Relaxed crystal structures

Ba2Sr4Hf3O10S2 (I4/mmm), relaxed in r2SCAN:
{"group": "I4/mmm", "cell": {"a": 4.174, "c": 41.386}, "sites": [["Hf", "2a", 0, 0, 0], ["Hf", "4e", 0, 0, 0.1022], ["Ba", "4e", 0, 0, 0.4501], ["Sr", "4e", 0, 0, 0.3562], ["Sr", "4e", 0, 0, 0.2115], ["S", "4e", 0, 0, 0.286], ["O", "4c", 0, 0.5, 0], ["O", "4e", 0, 0, 0.0505], ["O", "8g", 0, 0.5, 0.1016], ["O", "4e", 0, 0, 0.1512]]}

Ba2Sr4Hf3O10S2 (Cmce), relaxed in r2SCAN:
{"group": "Cmce", "cell": {"a": 5.899, "b": 41.3, "c": 5.92}, "sites": [["Hf", "4a", 0, 0, 0], ["Hf", "8f", 0, 0.1022, 0.0018], ["Ba", "8f", 0, 0.4501, 1.0014], ["Sr", "8f", 0, 0.3562, 0.0213], ["Sr", "8f", 0, 0.2114, 0.9952], ["S", "8f", 0, 0.2859, -0.0063], ["O", "8e", 0.25, 0.998, 0.25], ["O", "8f", 0, 0.0505, 0.0214], ["O", "8e", 0.25, 0.1045, 0.25], ["O", "8e", 0.25, 0.0988, 0.75], ["O", "8f", 0, 0.151, 0.9574]]}

BaSr3Hf2O7S (Cmmm), relaxed in r2SCAN:
{"group": "Cmmm", "cell": {"a": 8.355, "b": 8.334, "c": 13.417}, "sites": [["Hf", "8n", 0, 0.2476, 0.1587], ["Ba", "4g", 0.2527, 0, 0], ["Sr", "8o", 0.2699, 0, 0.2862], ["Sr", "4j", 0, 0.2569, 0.5], ["S", "4h", 0.2405, 0, 0.5], ["O", "4i", 0, 0.227, 0], ["O", "4k", 0, 0, 0.1744], ["O", "4l", 0, 0.5, 0.1409], ["O", "8m", 0.25, 0.25, 0.1571], ["O", "8n", 0, 0.2889, 0.3089]]}

Sr6Zr3O10S2 (P21/c), relaxed in r2SCAN:
{"group": "P2_1/c", "cell": {"a": 20.78, "b": 5.868, "c": 5.877, "beta": 98.14}, "sites": [["Zr", "2a", 0, 0, 0], ["Zr", "4e", 0.2002, 0.0034, 0.098], ["Sr", "4e", 0.0984, 0.9961, 0.5779], ["Sr", "4e", 0.2874, -0.0179, 0.6162], ["Sr", "4e", 0.422, 0.9918, 0.2103], ["S", "4e", 0.4285, 1.0097, 0.7142], ["O", "4e", 0.0149, 0.7159, 0.7918], ["O", "4e", 0.0992, 0.0717, 0.0316], ["O", "4e", 0.186, 0.7172, 0.8759], ["O", "4e", 0.2111, 0.2857, 0.3193], ["O", "4e", 0.2991, 0.9435, 0.17]]}

Sr6Zr2SnO10S2 (P-1), relaxed in r2SCAN:
{"group": "P-1", "cell": {"a": 20.701, "b": 5.854, "c": 5.849, "alpha": 89.98, "beta": 98.17, "gamma": 90.1}, "sites": [["Zr", "1a", 0, 0, 0], ["Zr", "1g", 0, 0.5, 0.5], ["Zr", "2i", 0.2005, 0.0043, 0.0994], ["Sn", "2i", 0.1997, 0.4978, 0.5992], ["Sr", "2i", 0.0993, 0.9967, 0.5757], ["Sr", "2i", 0.0992, 0.5025, 0.0757], ["Sr", "2i", 0.2863, 0.9822, 0.6236], ["Sr", "2i", 0.2863, 0.5179, 0.1228], ["Sr", "2i", 0.4222, 0.9924, 0.2108], ["Sr", "2i", 0.421, 0.5069, 0.7095], ["S", "2i", 0.4279, 0.0083, 0.7141], ["S", "2i", 0.4283, 0.4909, 0.2136], ["O", "2i", 0.0132, 0.7114, 0.7947], ["O", "2i", 0.0139, 0.7879, 0.2959], ["O", "2i", 0.0992, 0.0677, 0.0319], ["O", "2i", 0.1004, 0.4349, 0.5369], ["O", "2i", 0.1865, 0.7251, 0.8652], ["O", "2i", 0.1859, 0.7719, 0.3672], ["O", "2i", 0.2098, 0.2769, 0.3303], ["O", "2i", 0.2104, 0.2258, 0.8277], ["O", "2i", 0.2994, 0.9464, 0.1655], ["O", "2i", 0.2985, 0.5527, 0.6627]]}

SrLa2O3S (R3m), relaxed in r2SCAN:
{"group": "R3m", "cell": {"a": 3.984, "c": 29.351}, "sites": [["S", "3a", 0, 0, 0], ["La", "3a", 0, 0, 0.4001], ["La", "3a", 0, 0, 0.8387], ["Sr", "3a", 0, 0, 0.6036], ["O", "3a", 0, 0, 0.7563], ["O", "3a", 0, 0, 0.4843], ["O", "3a", 0, 0, 0.2248]]}

BaSr3HfSnO7S (C2/m), relaxed in r2SCAN:
{"group": "C2/m", "cell": {"a": 8.301, "b": 8.317, "c": 13.376, "beta": 89.88}, "sites": [["Hf", "4i", 0.2471, 0, 0.1584], ["Sn", "4i", 0.7508, 0, 0.1571], ["Ba", "4g", 0, 0.2517, 0], ["Sr", "8j", -0.0008, 0.2675, 0.2852], ["Sr", "4i", 0.2554, 0, 0.5013], ["S", "4h", 0, 0.2426, 0.5], ["O", "4i", 0.2303, 0, -0.0022], ["O", "4i", 0.9992, 0, 0.1708], ["O", "4i", 0.4992, 0, 0.142], ["O", "8j", 0.2495, 0.2499, 0.156], ["O", "4i", 0.283, 0, 0.3083], ["O", "4i", 0.7169, 0, 0.3086]]}

Ba2Sr6Hf2Sn2O14SeS (C2), relaxed in r2SCAN:
{"group": "C2", "cell": {"a": 8.334, "b": 8.35, "c": 13.411, "beta": 89.86}, "sites": [["Hf", "4c", 0.2468, 0, 0.1578], ["Sn", "4c", 0.751, 0, 0.1564], ["Ba", "2a", 0, 0.2519, 0], ["Ba", "2a", 0, 0.7484, 0], ["Sr", "4c", 0.9991, 0.2689, 0.2848], ["Sr", "4c", 0.9991, 0.7313, 0.2806], ["Sr", "4c", 0.2567, 0.0022, 0.5016], ["S", "2b", 0, 0.2442, 0.5], ["Se", "2b", 0, 0.7611, 0.5], ["O", "4c", 0.2294, 0, 0.9977], ["O", "4c", 0.9993, 0, 0.1704], ["O", "4c", 0.499, 1.0002, 0.1406], ["O", "4c", 0.2494, 0.2498, 0.1551], ["O", "4c", 0.2494, 0.7504, 0.1551], ["O", "4c", 0.2846, 0.0005, 0.3069], ["O", "4c", 0.7151, 0.0005, 0.3071]]}

Sr2La2Sc2O7S (Cmmm), relaxed in r2SCAN:
{"group": "Cmmm", "cell": {"a": 8.251, "b": 8.23, "c": 13.275}, "sites": [["Sc", "8n", 0, 0.2393, 0.1497], ["Sr", "4g", 0.2579, 0, 0], ["La", "8o", 0.2802, 0, 0.2778], ["Sr", "4j", 0, 0.2609, 0.5], ["S", "4h", 0.2359, 0, 0.5], ["O", "4i", 0, 0.1921, 0], ["O", "4k", 0, 0, 0.1982], ["O", "4l", 0, 0.5, 0.132], ["O", "8m", 0.25, 0.25, 0.1625], ["O", "8n", 0, 0.3162, 0.3139]]}

Sr2Ac4O5S3 (R-3m), relaxed in r2SCAN:
{"group": "R-3m", "cell": {"a": 4.182, "c": 61.424}, "sites": [["O", "3a", 0, 0, 0], ["S", "3b", 0, 0, 0.5], ["Ac", "6c", 0, 0, 0.691], ["Ac", "6c", 0, 0, 0.4094], ["O", "6c", 0, 0, 0.3685], ["O", "6c", 0, 0, 0.7317], ["S", "6c", 0, 0, 0.1091], ["Sr", "6c", 0, 0, 0.8045]]}

Sr4Ca2Hf3O10S2 (P21/c), relaxed in r2SCAN:
{"group": "P2_1/c", "cell": {"a": 20.397, "b": 5.777, "c": 5.776, "beta": 98.06}, "sites": [["Hf", "2a", 0, 0, 0], ["Hf", "4e", 0.2043, 0.0028, 0.1007], ["Sr", "4e", 0.1007, 0.9984, 0.5741], ["Sr", "4e", 0.2937, 0.9854, 0.627], ["Ca", "4e", 0.4243, 0.9926, 0.2116], ["S", "4e", 0.4338, 0.0085, 0.7174], ["O", "4e", 0.0126, 0.7114, 0.795], ["O", "4e", 0.1013, 0.0597, 0.0367], ["O", "4e", 0.1918, 0.7175, 0.8776], ["O", "4e", 0.2126, 0.2847, 0.3204], ["O", "4e", 0.3061, 0.9561, 0.1643]]}
